Relaxed structures from a DFT study of interstitial Cl at the 30° Shockley partial in Ge (Fd-3m)

They can include metastable forms and reference structures, such as a clean host or a free molecule. Learned potentials proposed many of the starting structures, and made any amorphous part.

The defect in the dipole's cell (ClGe576, charge +3), relaxed in r2SCAN:
577
Lattice="21.4749 -19.7064 0.976 20.3655 19.7064 -0.8394 0 0 16.0607" pbc="T T T"
Ge 12.513 9.433 -0.337
Ge 28.771 10.244 -0.283
Ge 17.221 6.149 -0.165
Ge 26.493 6.953 -0.193
Ge 19.523 9.419 -0.152
Ge 26.471 9.407 -0.2
Ge 14.852 10.242 -0.217
Ge 14.877 12.715 -0.192
Ge 21.938 2.858 -0.055
Ge 17.277 3.689 -0.093
Ge 24.244 3.678 -0.082
Ge 24.187 6.134 -0.139
Ge 19.544 6.959 -0.136
Ge 21.844 10.232 -0.149
Ge 21.853 12.692 -0.117
Ge 17.217 13.52 -0.128
Ge 24.168 13.512 -0.148
Ge 24.21 15.971 -0.074
Ge 17.283 15.984 -0.045
Ge 19.622 16.81 -0.024
Ge 19.74 -0.416 0.087
Ge 15.196 0.41 0.076
Ge 22.04 0.401 0.064
Ge 12.933 -0.424 0.156
Ge 12.969 -2.898 0.29
Ge 26.881 -2.866 0.264
Ge 29.327 -6.945 0.428
Ge 10.745 -6.302 0.46
Ge 31.656 -6.079 0.537
Ge 10.74 -3.892 0.462
Ge 31.661 -3.58 0.459
Ge 8.411 -7.027 0.584
Ge 6.144 -2.891 0.698
Ge 34.043 -2.844 0.905
Ge 6.211 -0.404 0.873
Ge 3.953 0.432 0.977
Ge 41.304 -0.424 1.114
Ge 39.018 0.416 1.177
Ge 4.237 2.891 1.21
Ge 6.604 3.692 1.285
Ge 34.28 -0.404 1.399
Ge 6.651 6.162 1.375
Ge 34.563 3.746 1.506
Ge 34.585 6.189 1.55
Ge 8.998 6.947 1.584
Ge 11.347 10.275 1.645
Ge 32.267 2.945 1.732
Ge 13.71 6.145 1.746
Ge 29.96 6.991 1.667
Ge 29.944 9.436 1.696
Ge 9.602 -0.649 1.793
Ge 11.434 2.819 1.753
Ge 13.753 3.677 1.834
Ge 27.666 6.142 1.803
Ge 16.039 6.963 1.827
Ge 16.027 9.429 1.804
Ge 25.312 10.223 1.814
Ge 25.314 12.675 1.843
Ge 18.453 2.865 1.937
Ge 25.416 2.859 1.926
Ge 20.767 3.679 1.942
Ge 27.714 3.684 1.853
Ge 20.709 6.137 1.88
Ge 23.023 6.951 1.868
Ge 23 9.407 1.855
Ge 18.357 10.239 1.851
Ge 18.375 12.702 1.884
Ge 20.701 13.518 1.898
Ge 30.1 -0.373 2.023
Ge 25.538 0.401 2.024
Ge 20.758 15.978 1.979
Ge 23.079 16.808 1.955
Ge 16.281 -0.416 2.135
Ge 23.239 -0.42 2.064
Ge 11.747 0.389 2.137
Ge 18.581 0.409 2.092
Ge 18.765 -16.816 2.2
Ge 21.085 -15.985 2.175
Ge 21.062 -3.69 2.211
Ge 16.418 -2.874 2.228
Ge 23.375 -2.876 2.215
Ge 21.141 -13.525 2.256
Ge 16.522 -12.693 2.311
Ge 23.466 -12.707 2.271
Ge 16.524 -10.24 2.339
Ge 23.482 -10.243 2.304
Ge 18.834 -9.42 2.299
Ge 18.809 -6.964 2.285
Ge 25.798 -6.964 2.327
Ge 14.171 -6.166 2.349
Ge 21.122 -6.148 2.274
Ge 14.126 -3.709 2.295
Ge 28.086 -3.673 2.314
Ge 25.81 -9.431 2.351
Ge 28.125 -6.142 2.407
Ge 9.582 -3.007 2.436
Ge 30.402 -2.806 2.396
Ge 30.494 -10.271 2.513
Ge 11.894 -9.468 2.455
Ge 11.881 -7.025 2.481
Ge 32.258 0.609 2.487
Ge 32.841 -6.944 2.574
Ge 7.253 -6.217 2.606
Ge 7.278 -3.777 2.655
Ge 35.194 -6.17 2.789
Ge 7.582 0.382 2.8
Ge 35.251 -3.704 2.882
Ge 37.616 -2.896 2.952
Ge 2.843 -0.425 2.977
Ge 0.56 0.418 3.04
Ge 37.918 -0.44 3.188
Ge 35.667 0.407 3.311
Ge 7.805 2.831 3.277
Ge 35.711 2.883 3.475
Ge 10.178 6.09 3.626
Ge 33.427 7.005 3.57
Ge 10.175 3.59 3.689
Ge 31.105 3.867 3.689
Ge 31.093 6.278 3.695
Ge 12.511 6.944 3.729
Ge 12.515 9.431 3.681
Ge 28.785 10.235 3.726
Ge 26.502 6.96 3.816
Ge 26.477 9.414 3.812
Ge 14.853 10.239 3.804
Ge 14.875 12.711 3.833
Ge 14.946 2.86 3.884
Ge 28.869 2.882 3.867
Ge 17.269 3.682 3.924
Ge 24.249 3.678 3.928
Ge 17.214 6.144 3.852
Ge 24.195 6.136 3.873
Ge 19.538 6.956 3.879
Ge 19.523 9.417 3.861
Ge 21.843 10.233 3.865
Ge 21.86 12.694 3.895
Ge 17.214 13.519 3.895
Ge 24.178 13.513 3.864
Ge 24.233 15.975 3.936
Ge 28.899 0.409 4.002
Ge 21.944 2.86 3.958
Ge 17.279 15.982 3.986
Ge 19.615 16.808 4.002
Ge 19.782 -0.413 4.089
Ge 26.632 -0.416 4.082
Ge 15.071 0.406 4.123
Ge 22.079 0.404 4.066
Ge 22.225 -16.815 4.178
Ge 17.639 -15.974 4.231
Ge 24.562 -15.984 4.199
Ge 17.589 -3.693 4.236
Ge 24.556 -3.694 4.246
Ge 19.892 -2.87 4.208
Ge 12.764 -0.449 4.233
Ge 17.676 -13.518 4.303
Ge 24.624 -13.521 4.284
Ge 19.989 -12.698 4.272
Ge 26.962 -12.711 4.349
Ge 19.995 -10.239 4.304
Ge 22.314 -9.424 4.307
Ge 15.343 -6.972 4.346
Ge 22.291 -6.965 4.291
Ge 24.613 -6.154 4.319
Ge 17.648 -6.149 4.293
Ge 12.97 -2.899 4.31
Ge 26.871 -2.866 4.284
Ge 13.067 -10.267 4.437
Ge 26.988 -10.238 4.372
Ge 15.365 -9.424 4.354
Ge 29.334 -6.94 4.44
Ge 29.325 -9.426 4.493
Ge 10.7 -6.176 4.482
Ge 31.672 -6.086 4.542
Ge 10.684 -3.711 4.493
Ge 31.683 -3.589 4.468
Ge 8.407 -7.022 4.598
Ge 6.19 -2.924 4.705
Ge 6.41 -0.454 4.821
Ge 34.075 -2.848 4.875
Ge 4.107 0.41 4.942
Ge 32.298 0.648 5.014
Ge 41.253 -0.427 5.175
Ge 4.261 2.881 5.213
Ge 34.455 -0.414 5.276
Ge 38.97 0.415 5.253
Ge 6.62 3.684 5.281
Ge 6.661 6.157 5.38
Ge 34.584 3.78 5.486
Ge 32.285 3.005 5.627
Ge 34.593 6.215 5.561
Ge 9.004 6.946 5.593
Ge 29.946 7.02 5.73
Ge 29.939 9.456 5.734
Ge 11.346 10.278 5.66
Ge 11.403 2.801 5.784
Ge 13.7 6.131 5.767
Ge 27.656 6.157 5.825
Ge 16.033 6.952 5.846
Ge 16.027 9.419 5.821
Ge 25.31 10.222 5.828
Ge 30.241 -0.365 5.944
Ge 18.457 2.867 5.949
Ge 25.407 2.865 5.946
Ge 13.736 3.658 5.855
Ge 27.7 3.701 5.864
Ge 20.711 6.138 5.892
Ge 23.024 6.951 5.878
Ge 22.999 9.407 5.869
Ge 18.357 10.231 5.867
Ge 18.381 12.695 5.897
Ge 25.308 12.673 5.863
Ge 20.707 13.515 5.911
Ge 20.769 3.681 5.953
Ge 20.771 15.975 5.989
Ge 23.094 16.808 5.962
Ge 16.315 -0.416 6.1
Ge 23.21 -0.419 6.106
Ge 18.604 0.411 6.074
Ge 25.498 0.407 6.08
Ge 18.763 -16.816 6.227
Ge 21.084 -15.982 6.199
Ge 21.059 -3.689 6.229
Ge 16.422 -2.874 6.235
Ge 23.37 -2.874 6.234
Ge 21.138 -13.521 6.275
Ge 16.532 -12.681 6.322
Ge 23.463 -12.7 6.29
Ge 23.483 -10.236 6.32
Ge 18.838 -9.416 6.316
Ge 18.809 -6.96 6.305
Ge 25.805 -6.955 6.341
Ge 21.122 -6.146 6.292
Ge 14.131 -3.71 6.315
Ge 28.1 -3.658 6.327
Ge 11.577 0.363 6.259
Ge 16.528 -10.231 6.354
Ge 11.894 -9.466 6.445
Ge 25.813 -9.423 6.368
Ge 11.885 -7.027 6.446
Ge 14.176 -6.166 6.357
Ge 28.137 -6.132 6.42
Ge 30.434 -2.802 6.401
Ge 30.495 -10.272 6.527
Ge 32.836 -6.939 6.593
Ge 7.247 -6.224 6.627
Ge 9.552 -2.997 6.58
Ge 7.259 -3.785 6.706
Ge 35.183 -6.155 6.806
Ge 35.223 -3.682 6.905
Ge 2.917 -0.424 6.936
Ge 7.398 0.418 6.923
Ge 37.588 -2.886 6.971
Ge 0.632 0.42 7.014
Ge 37.767 -0.417 7.237
Ge 9.535 -0.644 7.255
Ge 7.77 2.853 7.311
Ge 35.467 0.44 7.36
Ge 35.659 2.911 7.483
Ge 10.169 6.094 7.645
Ge 33.427 7.013 7.585
Ge 10.156 3.598 7.711
Ge 31.141 3.731 7.687
Ge 31.126 6.184 7.7
Ge 12.506 6.945 7.744
Ge 12.514 9.431 7.693
Ge 28.769 10.252 7.746
Ge 26.487 6.964 7.833
Ge 26.469 9.414 7.829
Ge 14.853 10.241 7.815
Ge 14.879 12.713 7.839
Ge 29.045 0.439 7.949
Ge 14.962 2.861 7.897
Ge 28.861 2.893 7.87
Ge 17.277 3.689 7.938
Ge 24.238 3.682 7.945
Ge 17.222 6.149 7.868
Ge 24.183 6.138 7.89
Ge 19.544 6.958 7.895
Ge 19.524 9.418 7.879
Ge 21.845 10.231 7.882
Ge 21.855 12.691 7.914
Ge 17.219 13.518 7.902
Ge 24.17 13.511 7.883
Ge 21.934 2.86 7.973
Ge 17.284 15.981 7.987
Ge 24.213 15.97 7.958
Ge 19.624 16.809 8.007
Ge 19.731 -0.415 8.115
Ge 26.741 -0.408 8.059
Ge 15.197 0.411 8.107
Ge 22.027 0.404 8.089
Ge 22.244 -16.814 8.188
Ge 17.614 -15.983 8.248
Ge 24.578 -15.986 8.203
Ge 19.882 -2.87 8.224
Ge 12.933 -0.423 8.187
Ge 17.665 -13.522 8.32
Ge 24.631 -13.523 8.292
Ge 19.982 -12.702 8.29
Ge 19.995 -10.241 8.32
Ge 22.315 -9.424 8.324
Ge 22.297 -6.962 8.305
Ge 17.637 -6.146 8.31
Ge 24.619 -6.148 8.333
Ge 17.58 -3.689 8.252
Ge 24.562 -3.686 8.258
Ge 12.969 -2.897 8.32
Ge 26.884 -2.863 8.297
Ge 26.97 -12.718 8.358
Ge 26.99 -10.244 8.386
Ge 15.36 -9.426 8.37
Ge 15.332 -6.973 8.364
Ge 13.051 -10.246 8.454
Ge 29.325 -9.428 8.507
Ge 29.329 -6.941 8.458
Ge 10.746 -6.301 8.49
Ge 10.741 -3.892 8.493
Ge 31.664 -3.586 8.497
Ge 8.41 -7.022 8.614
Ge 31.662 -6.085 8.563
Ge 6.147 -2.892 8.73
Ge 34.039 -2.832 8.908
Ge 6.216 -0.405 8.905
Ge 3.959 0.432 9.009
Ge 41.311 -0.426 9.141
Ge 39.028 0.417 9.203
Ge 4.24 2.891 9.241
Ge 6.606 3.692 9.316
Ge 34.276 -0.382 9.359
Ge 6.652 6.162 9.406
Ge 34.561 3.768 9.526
Ge 34.585 6.207 9.576
Ge 8.999 6.947 9.614
Ge 32.25 3.018 9.726
Ge 29.949 7.017 9.705
Ge 29.94 9.454 9.731
Ge 11.347 10.275 9.673
Ge 9.604 -0.65 9.825
Ge 11.435 2.819 9.784
Ge 13.711 6.146 9.778
Ge 27.657 6.16 9.83
Ge 16.027 9.43 9.837
Ge 25.312 10.224 9.847
Ge 13.754 3.677 9.865
Ge 27.698 3.707 9.877
Ge 20.709 6.137 9.912
Ge 16.039 6.964 9.859
Ge 23.023 6.952 9.9
Ge 23.001 9.408 9.887
Ge 18.357 10.238 9.883
Ge 18.375 12.702 9.915
Ge 25.314 12.676 9.875
Ge 20.701 13.517 9.929
Ge 30.082 -0.377 10.027
Ge 25.519 0.406 10.04
Ge 18.454 2.865 9.969
Ge 25.407 2.865 9.953
Ge 20.767 3.68 9.973
Ge 20.758 15.977 10.011
Ge 23.08 16.807 9.985
Ge 23.225 -0.418 10.085
Ge 18.58 0.41 10.124
Ge 18.77 -16.816 10.23
Ge 21.09 -15.984 10.206
Ge 21.059 -3.689 10.24
Ge 23.37 -2.873 10.243
Ge 16.281 -0.414 10.166
Ge 11.749 0.389 10.168
Ge 21.142 -13.524 10.287
Ge 16.525 -12.686 10.34
Ge 23.467 -12.706 10.302
Ge 23.483 -10.242 10.334
Ge 18.836 -9.418 10.329
Ge 18.81 -6.962 10.315
Ge 21.123 -6.146 10.304
Ge 14.126 -3.707 10.326
Ge 28.083 -3.672 10.347
Ge 16.419 -2.872 10.259
Ge 32.246 0.659 10.312
Ge 16.525 -10.235 10.368
Ge 25.811 -9.429 10.382
Ge 25.799 -6.963 10.358
Ge 14.171 -6.164 10.38
Ge 28.127 -6.141 10.439
Ge 30.402 -2.807 10.429
Ge 30.494 -10.271 10.544
Ge 11.894 -9.462 10.489
Ge 11.882 -7.021 10.513
Ge 9.583 -3.007 10.467
Ge 32.842 -6.943 10.604
Ge 7.255 -6.218 10.639
Ge 7.28 -3.777 10.688
Ge 35.189 -6.157 10.812
Ge 7.584 0.381 10.833
Ge 35.232 -3.688 10.909
Ge 37.605 -2.895 10.975
Ge 2.845 -0.426 11.006
Ge 0.562 0.418 11.069
Ge 37.9 -0.437 11.194
Ge 35.641 0.392 11.295
Ge 7.806 2.831 11.308
Ge 35.697 2.876 11.483
Ge 33.426 7.002 11.603
Ge 10.175 3.591 11.72
Ge 31.095 3.873 11.715
Ge 10.178 6.09 11.656
Ge 31.089 6.281 11.721
Ge 12.514 9.434 11.711
Ge 12.511 6.947 11.759
Ge 26.476 9.415 11.846
Ge 14.85 10.248 11.832
Ge 28.786 10.235 11.766
Ge 14.947 2.861 11.915
Ge 28.853 2.894 11.876
Ge 17.215 6.144 11.883
Ge 24.195 6.136 11.906
Ge 19.539 6.956 11.911
Ge 26.502 6.962 11.851
Ge 19.523 9.417 11.893
Ge 21.844 10.233 11.897
Ge 14.869 12.723 11.862
Ge 21.86 12.694 11.927
Ge 17.211 13.522 11.924
Ge 24.178 13.513 11.897
Ge 28.862 0.428 11.99
Ge 21.944 2.861 11.989
Ge 17.27 3.682 11.956
Ge 24.249 3.679 11.962
Ge 17.269 15.985 12.014
Ge 24.232 15.975 11.968
Ge 19.607 16.809 12.028
Ge 19.783 -0.413 12.12
Ge 26.608 -0.415 12.089
Ge 22.081 0.404 12.097
Ge 22.225 -16.815 12.21
Ge 24.562 -15.985 12.23
Ge 19.892 -2.87 12.239
Ge 15.072 0.407 12.156
Ge 17.629 -15.982 12.255
Ge 17.671 -13.524 12.331
Ge 24.624 -13.521 12.314
Ge 19.985 -12.701 12.302
Ge 19.993 -10.242 12.334
Ge 22.312 -9.426 12.338
Ge 22.29 -6.966 12.321
Ge 24.611 -6.155 12.349
Ge 17.648 -6.149 12.324
Ge 17.589 -3.693 12.266
Ge 24.548 -3.695 12.273
Ge 12.971 -2.899 12.342
Ge 26.861 -2.864 12.31
Ge 12.766 -0.448 12.265
Ge 26.962 -12.711 12.379
Ge 26.987 -10.239 12.403
Ge 15.365 -9.425 12.385
Ge 15.343 -6.972 12.377
Ge 13.067 -10.269 12.469
Ge 29.325 -9.426 12.523
Ge 29.334 -6.94 12.473
Ge 10.701 -6.176 12.516
Ge 10.685 -3.711 12.525
Ge 31.683 -3.591 12.501
Ge 8.407 -7.022 12.634
Ge 31.672 -6.088 12.573
Ge 6.19 -2.924 12.736
Ge 32.285 0.605 12.839
Ge 34.069 -2.833 12.91
Ge 6.408 -0.454 12.852
Ge 4.105 0.41 12.973
Ge 41.241 -0.425 13.194
Ge 4.261 2.881 13.244
Ge 34.442 -0.397 13.275
Ge 38.957 0.416 13.265
Ge 6.62 3.683 13.312
Ge 6.66 6.157 13.41
Ge 34.57 3.747 13.509
Ge 32.278 2.937 13.613
Ge 34.588 6.189 13.589
Ge 9.004 6.946 13.624
Ge 11.345 10.282 13.69
Ge 11.404 2.801 13.815
Ge 13.7 6.133 13.797
Ge 29.956 6.999 13.772
Ge 16.024 9.423 13.848
Ge 29.944 9.441 13.771
Ge 30.231 -0.382 13.895
Ge 13.736 3.659 13.885
Ge 27.705 3.694 13.896
Ge 20.712 6.137 13.924
Ge 27.659 6.15 13.856
Ge 16.031 6.955 13.875
Ge 23.026 6.95 13.911
Ge 23 9.406 13.901
Ge 18.356 10.234 13.897
Ge 25.311 10.22 13.862
Ge 18.378 12.698 13.926
Ge 25.308 12.671 13.896
Ge 20.705 13.516 13.94
Ge 18.459 2.866 13.98
Ge 25.41 2.862 13.978
Ge 20.771 3.68 13.986
Ge 20.765 15.977 14.017
Ge 23.089 16.809 13.991
Ge 16.319 -0.417 14.133
Ge 23.215 -0.42 14.136
Ge 18.609 0.41 14.107
Ge 25.506 0.404 14.11
Ge 21.076 -15.983 14.228
Ge 18.753 -16.816 14.253
Ge 21.135 -13.523 14.305
Ge 23.46 -12.703 14.32
Ge 23.48 -10.24 14.35
Ge 18.834 -9.421 14.346
Ge 18.807 -6.964 14.335
Ge 21.12 -6.149 14.323
Ge 14.132 -3.712 14.346
Ge 21.059 -3.691 14.26
Ge 28.085 -3.669 14.349
Ge 16.423 -2.875 14.266
Ge 23.37 -2.876 14.265
Ge 11.576 0.364 14.29
Ge 16.525 -12.693 14.35
Ge 16.524 -10.24 14.384
Ge 25.809 -9.428 14.399
Ge 25.801 -6.962 14.372
Ge 14.176 -6.169 14.388
Ge 30.409 -2.814 14.416
Ge 11.895 -9.472 14.479
Ge 11.886 -7.032 14.478
Ge 28.129 -6.14 14.451
Ge 30.495 -10.271 14.558
Ge 32.833 -6.935 14.629
Ge 9.551 -2.997 14.611
Ge 7.246 -6.224 14.661
Ge 7.258 -3.785 14.738
Ge 35.178 -6.144 14.839
Ge 35.219 -3.668 14.942
Ge 37.586 -2.878 15.001
Ge 2.906 -0.422 14.965
Ge 0.617 0.419 15.04
Ge 7.397 0.419 14.953
Ge 9.534 -0.643 15.284
Ge 37.766 -0.408 15.258
Ge 7.769 2.853 15.341
Ge 35.462 0.421 15.409
Ge 35.652 2.895 15.516
Ge 33.428 6.99 15.616
Cl 32.282 -0.313 15.68
Ge 10.156 3.599 15.741
Ge 31.164 3.646 15.721
Ge 10.168 6.095 15.675
Ge 31.14 6.121 15.731
Ge 12.505 6.947 15.775
Ge 14.962 2.861 15.927
Ge 28.863 2.865 15.898
Ge 29.056 0.414 15.958
Ge 26.748 -0.409 16.096
Ge 22.237 -16.815 16.216
Ge 24.573 -15.988 16.233
Ge 17.603 -15.988 16.277
Ge 24.629 -13.525 16.322
Ge 19.979 -12.704 16.319
Ge 22.295 -6.965 16.336
Ge 17.636 -6.15 16.341
Ge 17.581 -3.691 16.283
Ge 24.562 -3.69 16.289
Ge 19.884 -2.872 16.256
Ge 17.662 -13.527 16.35
Ge 26.967 -12.721 16.388
Ge 19.993 -10.243 16.35
Ge 26.987 -10.247 16.416
Ge 15.357 -9.434 16.401
Ge 22.313 -9.426 16.354
Ge 15.331 -6.979 16.394
Ge 24.617 -6.151 16.364
Ge 13.05 -10.263 16.484
Ge 29.322 -9.431 16.537
